Relaxed structures: amorphous Mo73Al27

A learned potential made each cell by melting and quenching, and DFT then relaxed it at 0 K.

A cell of the glass, with its volume free (Al26Mo71), relaxed in r2SCAN:
97
Lattice="11.5048 0 0 0 11.5048 0 0 0 11.5048" pbc="T T T"
Al 0.003 0.086 0.026
Mo 6.919 7.094 0.122
Mo 4.227 8.393 0.127
Al 4.491 11.096 0.101
Al 6.509 4.403 0.23
Mo 9.612 7.582 0.336
Mo 8.871 0.514 0.476
Mo 1.777 1.811 0.782
Mo 2.547 6.579 0.877
Mo 3.852 3.64 1.103
Mo 8.414 2.914 1.347
Al 1.168 4.399 1.341
Mo 10.16 5.182 1.442
Al 7.879 9.271 1.39
Mo 2.207 10.069 1.499
Mo 6.688 0.262 1.778
Mo 10.332 10.287 1.914
Al 10.877 2.265 2.028
Mo 5.147 5.827 2.146
Mo 0.367 7.23 2.085
Mo 5.273 9.676 2.218
Al 7.805 5.504 2.252
Al 3.855 1.135 2.385
Mo 6.143 2.884 2.592
Mo 0.953 0.337 2.917
Mo 3.705 7.921 2.995
Al 1.951 2.921 3.244
Al 9.551 8.152 3.23
Mo 2.459 5.559 3.375
Mo 6.782 7.562 3.542
Mo 8.762 1.059 3.596
Mo 11.455 4.73 3.689
Al 0.583 9.321 3.71
Mo 7.769 10.216 3.765
Mo 9.103 3.603 4.008
Mo 3.11 10.425 3.958
Mo 5.507 0.425 4.26
Mo 4.264 3.451 4.367
Al 6.581 4.954 4.399
Al 11.314 1.948 4.69
Mo 8.938 6.107 4.753
Mo 11.434 6.897 4.838
Al 4.45 6.262 5.036
Mo 10.039 10.717 4.982
Mo 5.499 9.005 5.085
Mo 2.631 1.344 5.194
Mo 6.938 2.438 5.171
Mo 2.418 8.238 5.315
Mo 2.198 4.472 5.823
Mo 8.384 8.545 5.825
Mo 1.011 11.02 5.88
Mo 10.842 4.311 6.214
Mo 7.128 11.455 6.221
Al 8.134 4.34 6.513
Mo 4.103 10.511 6.452
Al 4.859 1.626 6.574
Mo 6.713 6.663 6.648
Al 11.128 8.808 6.598
Mo 9.567 1.439 6.66
Mo 5.409 4.237 6.682
Mo 0.563 2.151 7.184
Al 1.203 6.676 7.194
Mo 4.055 7.822 7.188
Mo 9.668 6.389 7.449
Mo 6.51 9.411 7.725
Al 9.225 10.263 7.661
Al 1.955 9.259 7.841
Mo 2.628 0.455 7.932
Al 7.148 2.32 7.908
Mo 2.946 2.969 7.946
Mo 3.626 5.508 8.156
Mo 9.715 3.626 8.428
Mo 0.677 4.661 8.707
Mo 0.092 10.727 8.719
Mo 5.242 0.439 8.904
Mo 7.108 5.125 9.024
Mo 8.225 7.931 9.038
Mo 11.107 7.913 9.192
Mo 4.209 9.641 9.218
Mo 7.665 0.07 9.312
Mo 9.972 1.058 9.32
Al 5.632 7.393 9.255
Mo 5.178 3.523 9.5
Mo 2.458 7.241 9.65
Mo 0.922 1.893 9.689
Mo 9.435 5.644 10.13
Mo 8.185 2.871 10.337
Mo 2.225 10.836 10.293
Al 3.503 1.796 10.387
Mo 2.345 4.269 10.506
Al 9.619 9.883 10.523
Mo 6.609 9.69 10.665
Al 4.541 5.748 10.884
Al 0.345 6.103 10.997
Mo 10.9 3.42 11.13
Mo 0.764 8.846 11.217
Mo 6.091 1.728 11.293

A cell of the glass, with its volume free (Al28Mo75), relaxed in r2SCAN:
103
Lattice="11.7463 0 0 0 11.7463 0 0 0 11.7463" pbc="T T T"
Mo 5.859 2.743 0.402
Mo 4.325 6.42 0.433
Mo 8.86 8.235 0.55
Mo 7.416 10.416 0.522
Mo 9.791 5.388 0.622
Al 2.883 1.179 0.716
Mo 4.648 10.7 0.725
Mo 1.923 10.199 0.982
Mo 1.298 3.276 1.14
Mo 7.167 5.642 1.112
Mo 9.545 0.631 1.312
Al 8.533 3.173 1.521
Mo 10.669 10.026 1.528
Mo 0.127 7.752 1.701
Mo 3.811 3.752 1.909
Mo 2.189 6.041 1.896
Mo 7.029 1.001 1.996
Mo 3.636 8.553 1.975
Al 6.626 8.139 2.233
Al 0.783 0.343 2.349
Al 11.559 5.024 2.443
Mo 10.983 2.43 2.627
Mo 4.665 1.365 2.776
Mo 9.384 7.113 2.777
Al 8.377 10.437 2.921
Al 6.486 3.619 2.978
Mo 4.66 6.097 2.992
Mo 5.711 10.522 3.126
Mo 3.106 11.17 3.436
Al 2.205 2.357 3.55
Mo 9.216 4.558 3.636
Mo 0.859 9.742 3.713
Mo 10.435 0.009 3.947
Mo 7 6.161 4.01
Mo 8.64 2.069 4.11
Mo 2.173 4.999 4.277
Mo 0.22 6.709 4.285
Mo 10.262 9.041 4.341
Mo 2.622 7.763 4.47
Mo 5.104 8.356 4.517
Mo 4.419 3.584 4.566
Al 7.653 8.641 4.736
Mo 6.27 1.399 4.833
Mo 11.546 3.474 4.863
Mo 0.947 0.681 5
Al 9.454 6.516 5.49
Mo 7.065 4.27 5.61
Al 4.646 6.007 5.646
Mo 8.164 11.194 5.618
Mo 3.629 0.994 5.654
Al 5.213 10.723 5.668
Al 2.404 10.099 5.936
Mo 2.435 3.243 6.306
Al 10.198 1.257 6.354
Mo 0.047 8.096 6.439
Mo 11.334 10.647 6.492
Mo 9.609 3.969 6.67
Mo 0.139 5.251 6.726
Al 5.228 2.763 6.841
Mo 7.005 6.861 6.778
Mo 2.303 6.508 6.901
Mo 9.129 8.864 6.859
Al 7.835 2.06 6.978
Mo 4.146 8.277 7.233
Mo 6.601 9.294 7.301
Mo 1.646 0.487 7.547
Al 0.123 2.718 7.684
Mo 6.05 0.407 7.79
Mo 4.555 4.923 8.053
Mo 3.922 10.864 8.126
Mo 9.839 6.608 8.154
Mo 8.687 11.337 8.16
Mo 7.626 4.657 8.405
Al 1.657 9.476 8.453
Mo 3.454 1.995 8.607
Mo 1.905 4.414 8.759
Mo 10.682 9.189 8.809
Mo 11.411 0.053 9.032
Mo 0.775 6.932 8.954
Mo 9.567 2.122 9.093
Al 5.85 7.321 9.071
Mo 6.05 2.687 9.299
Mo 10.756 4.593 9.469
Mo 8.204 8.723 9.566
Mo 3.381 6.514 9.673
Mo 6.229 10.336 9.897
Mo 1.085 2.428 10.184
Al 2.288 11.557 10.191
Mo 8.244 6.271 10.337
Al 5.824 5.028 10.508
Mo 3.84 9.215 10.451
Mo 4.89 0.76 10.608
Mo 8.17 3.651 10.732
Al 7.626 0.963 10.815
Al 10.773 7.21 10.782
Al 9.576 10.809 10.766
Al 3.491 3.73 10.899
Mo 0.331 9.63 10.928
Mo 0.83 5.231 11.368
Al 1.966 7.682 11.543
Al 6.233 8.086 11.468
Mo 0.078 0.502 11.62
Al 10.633 2.896 11.614

A cell of the glass, with its volume free (Al26Mo71), relaxed in r2SCAN:
97
Lattice="11.528 0 0 0 11.528 0 0 0 11.528" pbc="T T T"
Mo 7.091 1.418 0.116
Mo 2.007 1.208 0.229
Mo 2.12 3.827 0.249
Al 4.497 2.193 0.332
Al 9.949 6.502 0.532
Al 8.651 3.737 0.604
Mo 5.438 10.137 0.627
Mo 10.398 1.722 0.653
Mo 4.425 4.981 0.744
Mo 2.955 8.082 0.701
Al 9.184 10.775 0.828
Mo 11.366 4.298 1.264
Mo 7.253 5.823 1.519
Mo 6.335 3.277 1.824
Mo 0.641 10.19 1.822
Mo 3.276 11.063 1.795
Al 7.235 8.557 1.912
Mo 4.936 7.378 2.189
Mo 0.516 7.159 2.318
Al 5.71 0.714 2.421
Al 8.216 1.38 2.389
Mo 9.853 8.512 2.351
Mo 2.734 5.782 2.548
Mo 0.985 1.792 2.609
Mo 3.438 2.932 2.692
Mo 9.594 5.49 2.963
Mo 10.379 0.113 3.194
Al 10.101 2.87 3.194
Al 5.227 5.074 3.375
Mo 2.713 8.781 3.398
Mo 5.295 9.691 3.436
Mo 7.81 10.544 3.557
Mo 0.71 4.329 3.739
Mo 7.574 3.869 3.928
Mo 7.224 6.899 4.037
Al 3.916 0.485 4.192
Mo 1.389 11.102 4.166
Mo 0.152 8.846 4.525
Mo 5.337 2.69 4.746
Al 1.735 6.628 4.797
Al 9.056 8.722 4.834
Mo 4.454 7.192 4.912
Al 8.799 1.33 5.006
Mo 10.47 6.507 5.003
Mo 2.406 2.33 5.069
Mo 3.378 4.57 5.185
Mo 6.355 0.189 5.29
Al 11.38 1.908 5.348
Mo 9.383 4.074 5.632
Al 6.729 9.055 5.838
Mo 4.194 10.05 5.786
Al 10.6 10.879 5.758
Mo 6.167 5.262 5.94
Mo 0.714 4.541 6.244
Mo 2.199 8.731 6.343
Mo 1.719 11.481 6.602
Mo 7.108 2.248 6.739
Mo 7.999 6.865 6.768
Mo 0.549 7.123 7.166
Mo 4.161 1.142 7.326
Mo 3.117 5.914 7.349
Mo 9.957 8.705 7.255
Mo 4.742 8.008 7.406
Al 8.399 11.272 7.423
Mo 1.684 2.533 7.5
Al 4.923 3.756 7.66
Mo 10.388 2.997 7.796
Mo 10.004 5.616 7.764
Mo 5.862 10.781 7.806
Mo 10.961 0.589 8.077
Mo 7.731 4.099 8.31
Al 3.331 10.146 8.318
Al 5.991 6.125 8.602
Mo 7.481 8.659 8.629
Mo 0.623 9.721 8.563
Mo 1.045 4.978 9.011
Al 2.071 0.613 9.174
Al 6.138 1.86 9.18
Mo 2.152 7.831 9.316
Mo 10.535 7.379 9.528
Al 9.656 10.108 9.535
Mo 3.324 3.022 9.632
Mo 9 1.773 9.895
Mo 3.693 5.832 9.921
Mo 4.94 8.834 9.871
Al 0.435 2.472 9.956
Al 8.21 6.082 10.045
Al 7.148 10.797 10.167
Mo 4.504 0.11 10.289
Mo 10.385 4.477 10.275
Mo 6.268 4.237 10.508
Mo 11.492 11.486 10.749
Mo 2.456 10.124 10.903
Mo 8.368 8.472 11.15
Mo 1.071 6.262 11.32
Mo 6.01 7.14 11.278
Mo 11.425 8.821 11.426

A cell of the glass, with its volume free (Al28Mo75), relaxed in r2SCAN:
103
Lattice="11.7365 0 0 0 11.7365 0 0 0 11.7365" pbc="T T T"
Mo 1.244 4.378 0.226
Mo 3.751 8.26 0.186
Al 4.032 10.936 0.198
Mo 6.981 7.907 0.368
Mo 11.155 0.264 0.485
Mo 8.635 5.62 0.604
Mo 5.401 5.761 0.783
Al 8.502 1.239 0.909
Al 3.836 3.454 0.919
Mo 10.177 3.407 0.977
Mo 11.21 9.259 1.017
Mo 5.668 1.391 1.087
Al 6.436 10.367 1.193
Mo 0.98 2.181 1.404
Mo 11.155 6.371 1.517
Mo 6.867 3.673 1.568
Mo 1.616 11.191 1.624
Mo 2.434 6.011 1.921
Mo 1.903 8.601 1.98
Al 9.149 8.152 2.127
Mo 3.422 1.003 2.565
Mo 7.211 6.313 2.62
Mo 4.791 7.829 2.564
Mo 8.948 10.961 2.585
Mo 4.228 10.249 2.762
Mo 10.342 1.696 2.985
Mo 0.171 4.268 2.959
Al 2.616 3.387 3.235
Mo 4.619 5.236 3.274
Mo 11.465 10.504 3.26
Mo 6.307 0.025 3.441
Mo 7.839 1.995 3.415
Mo 9.273 4.377 3.534
Mo 7.075 9.078 3.514
Al 5.185 2.619 3.566
Mo 0.236 7.531 3.686
Al 1.022 1.234 3.868
Mo 2.917 7.761 4.388
Mo 2.247 10.593 4.39
Al 9.565 9.269 4.645
Mo 6.968 4.434 4.688
Mo 8.623 6.805 4.663
Mo 1.987 5.257 4.835
Al 5.898 6.95 4.88
Al 10.041 0.184 5.078
Al 11.12 5.558 5.094
Al 4.359 0.191 5.219
Mo 5.172 9.436 5.203
Mo 11.267 2.896 5.53
Mo 2.677 2.142 5.723
Al 0.363 9.223 5.656
Mo 8.726 2.369 5.823
Mo 7.536 11.34 5.819
Mo 6.239 1.928 5.871
Mo 4.732 4.365 5.877
Al 0.711 0.108 6.243
Al 9.068 4.861 6.371
Mo 7.598 8.835 6.451
Mo 3.848 6.8 6.592
Mo 10.095 7.372 6.731
Mo 3.045 9.613 6.667
Al 1.179 6.965 6.776
Mo 2.345 4.285 7.146
Mo 6.929 6.339 7.22
Mo 10.128 9.912 7.26
Mo 5.56 11.268 7.625
Mo 2.935 0.432 7.681
Mo 10.241 0.662 7.698
Mo 11.432 4.884 7.671
Al 0.754 2.277 7.839
Al 4.619 2.503 7.839
Al 5.318 8.636 7.826
Mo 6.986 3.927 7.869
Al 0.976 9.846 8.246
Mo 7.343 1.522 8.372
Mo 9.685 3.12 8.39
Mo 4.555 5.172 8.575
Al 8.092 10.787 8.636
Mo 9.005 5.737 8.968
Mo 2.668 7.715 9.016
Mo 8.045 8.202 9.02
Mo 11.465 7.583 9.071
Al 1.429 5.352 9.43
Mo 3.516 10.037 9.451
Al 0.576 0.33 9.653
Mo 2.837 3.054 9.722
Al 4.519 0.806 9.829
Mo 10.54 10.061 9.864
Al 5.274 7.403 10.006
Al 9.51 0.88 10.205
Mo 11.539 2.769 10.314
Mo 6.071 9.806 10.277
Mo 5.449 3.213 10.425
Mo 6.875 5.473 10.354
Mo 6.889 0.374 10.737
Mo 8.233 3.228 10.687
Mo 10.767 5.148 10.651
Mo 3.493 5.669 10.928
Mo 1.372 9.828 10.957
Al 9.686 7.669 11.114
Mo 1.046 7.183 11.343
Mo 2.408 1.191 11.376
Mo 8.74 10.2 11.661

A cell of the glass, with its volume free (Al26Mo71), relaxed in r2SCAN:
97
Lattice="11.5177 0 0 0 11.5177 0 0 0 11.5177" pbc="T T T"
Al 8.501 2.477 0.031
Mo 6.013 1.858 0.155
Al 0.069 5.598 0.199
Mo 6.56 8.673 0.245
Mo 2.777 5.375 0.735
Al 1.111 0.941 0.885
Mo 11.133 8.147 0.929
Al 8.989 9.62 0.873
Mo 2.318 9.95 0.975
Mo 4.881 10.744 1.11
Mo 9.982 0.636 1.232
Mo 10.89 3.146 1.246
Mo 7.381 0.133 1.385
Mo 8.677 4.725 1.46
Mo 2.921 2.857 1.595
Mo 5.751 3.969 1.618
Al 6.411 6.487 1.631
Mo 4.036 8.034 1.756
Mo 1.578 7.204 2.321
Mo 0.101 10.42 2.263
Mo 8.598 7.474 2.636
Al 5.034 1.453 2.662
Mo 7.679 2.525 2.671
Mo 6.68 9.277 2.705
Mo 10.547 6.007 2.81
Al 1.292 4.613 2.925
Mo 4.174 5.33 3.015
Mo 2.547 0.497 3.259
Mo 9.07 10.261 3.418
Mo 0.592 2.131 3.459
Mo 9.666 1.176 3.689
Mo 4.348 10.238 3.674
Mo 1.921 9.116 3.925
Al 9.726 3.761 4.008
Mo 7.35 5.421 3.979
Mo 10.71 8.627 4.116
Al 7.05 0.291 4.199
Al 5.445 7.509 4.165
Al 5.846 3.316 4.421
Mo 3.162 3.353 4.428
Mo 2.677 6.291 4.79
Al 0.317 11.252 4.79
Al 8.139 8.307 5.1
Al 0.218 6.711 5.226
Mo 4.683 0.929 5.304
Mo 0.42 4.199 5.567
Mo 9.282 5.974 5.605
Mo 6.034 9.787 5.584
Mo 7.939 2.202 5.809
Mo 4.85 5.483 5.783
Mo 10.802 1.932 5.88
Al 2.724 10.756 5.855
Mo 2.146 1.803 6.019
Mo 9.336 10.743 5.976
Mo 3.655 8.297 6.084
Mo 0.561 9.184 6.404
Al 7.139 4.557 6.713
Mo 4.933 2.846 6.883
Mo 6.477 7.216 6.867
Al 2.65 4.482 7.028
Mo 6.686 0.432 7.232
Al 9.541 3.805 7.214
Mo 9.941 7.864 7.175
Mo 1.502 7.04 7.476
Mo 0.714 0.258 7.593
Mo 7.784 9.559 7.659
Al 9.329 1.121 7.918
Al 11.184 5.424 8.03
Al 5.109 9.43 7.985
Mo 3.831 0.186 8.088
Mo 0.388 2.811 8.234
Al 2.309 9.36 8.375
Al 10.424 10.173 8.428
Mo 5.169 4.825 8.548
Mo 3.9 7.082 8.471
Mo 8.474 6.018 8.614
Mo 2.915 2.511 8.767
Mo 7.738 3.026 9.057
Al 5.476 1.793 9.212
Mo 6.445 7.614 9.473
Al 11.131 7.485 9.643
Mo 2.165 5.212 9.651
Mo 8.795 8.796 9.896
Mo 1.733 11.38 9.99
Mo 9.871 4.237 10.128
Mo 6.124 10.751 10.109
Mo 8.49 0.021 10.246
Mo 10.705 1.486 10.266
Mo 4.032 9.321 10.427
Mo 6.947 4.845 10.749
Al 4.249 3.702 10.818
Mo 1.37 3.09 10.911
Mo 2.024 7.716 10.853
Mo 11.15 10.376 10.99
Mo 3.642 0.96 11.066
Mo 4.654 6.454 11.065
Mo 8.886 6.788 11.507

A cell of the glass, with its volume free (Al28Mo75), relaxed in r2SCAN:
103
Lattice="11.7277 0 0 0 11.7277 0 0 0 11.7277" pbc="T T T"
Mo 5.634 2.056 0.04
Mo 8.788 0.856 0.275
Al 8.662 5.545 0.327
Mo 11.217 6.091 0.327
Mo 3.559 4.168 0.392
Mo 6.134 4.979 0.451
Mo 4.548 7.291 0.576
Mo 9.5 8.213 0.64
Al 3.816 0.181 0.804
Mo 2.116 6.443 0.913
Al 7.886 10.199 1.133
Mo 2.761 9.302 1.225
Mo 10.441 10.757 1.186
Mo 5.377 9.8 1.274
Al 0.976 3.883 1.352
Mo 1.291 11.358 1.522
Mo 8.091 2.848 1.67
Mo 6.364 0.518 1.884
Mo 7.126 7.625 2.04
Mo 11.162 1.652 2.149
Mo 0.169 8.501 2.09
Mo 2.653 2.152 2.29
Mo 10.226 4.269 2.301
Mo 5.157 3.117 2.429
Mo 4.812 5.995 2.709
Al 9.592 6.725 2.856
Mo 7.518 4.945 3.044
Mo 0.365 5.901 2.983
Al 9.181 9.232 3.18
Mo 8.781 0.274 3.27
Mo 4.654 8.639 3.347
Mo 2.721 4.665 3.415
Al 2.41 7.415 3.421
Mo 4.259 11.625 3.482
Mo 11.273 10.807 3.674
Mo 6.706 10.26 3.783
Al 2.099 9.951 3.873
Mo 1.417 0.787 4.121
Mo 6.562 2.049 4.143
Mo 9.223 2.892 4.2
Mo 0.496 3.403 4.494
Al 6.604 7.147 4.532
Mo 11.523 8.213 4.515
Mo 3.678 2.155 4.83
Mo 5.298 4.584 4.757
Mo 10.433 5.321 5.088
Al 10.759 1.105 5.274
Al 1.334 5.999 5.397
Al 9.093 7.631 5.54
Mo 9.283 10.527 5.523
Mo 4.086 6.735 5.585
Mo 7.857 4.558 5.693
Al 4.559 9.625 5.733
Mo 5.777 0.277 6.005
Mo 2.223 8.469 6.135
Al 2.908 11.526 6.146
Mo 2.911 4.091 6.275
Mo 7.081 9.34 6.277
Mo 0.44 10.55 6.309
Mo 8.244 1.491 6.371
Al 5.899 2.882 6.579
Al 1.122 1.993 6.691
Mo 10.133 3.087 7.028
Mo 11.509 7.541 6.981
Mo 6.968 6.663 7.067
Mo 3.841 1.756 7.611
Mo 0.394 4.686 7.556
Mo 4.939 5.144 7.627
Mo 9.506 6.024 7.691
Al 9.558 9.105 7.787
Mo 10.621 0.194 7.875
Mo 2.246 6.427 7.971
Mo 7.938 11.19 8.017
Mo 7.749 3.865 8.214
Al 4.646 7.79 8.186
Al 5.281 10.766 8.224
Al 2.803 9.739 8.341
Mo 1.796 0.498 8.689
Al 6.421 1.467 8.794
Mo 0.254 9.633 8.872
Mo 2.65 3.44 9.022
Al 7.047 8.858 8.951
Al 0.044 2.498 9.186
Mo 9.159 1.542 9.418
Al 0.002 6.79 9.436
Mo 7.011 5.913 9.636
Mo 10.007 4.569 9.683
Al 5.247 3.671 9.754
Al 4.074 0.743 10.012
Mo 9.315 7.439 9.955
Mo 3.975 5.922 10.194
Mo 2.286 7.833 10.349
Al 9.342 10.3 10.304
Mo 4.565 9.371 10.431
Mo 1.167 4.72 10.492
Mo 11.464 0.297 10.745
Mo 7.71 3.262 10.749
Mo 6.516 11.183 10.746
Al 2.138 10.663 10.752
Mo 6.9 7.897 11.347
Mo 1.695 1.884 11.365
Mo 0.12 9.038 11.352
Mo 10.577 3.033 11.604
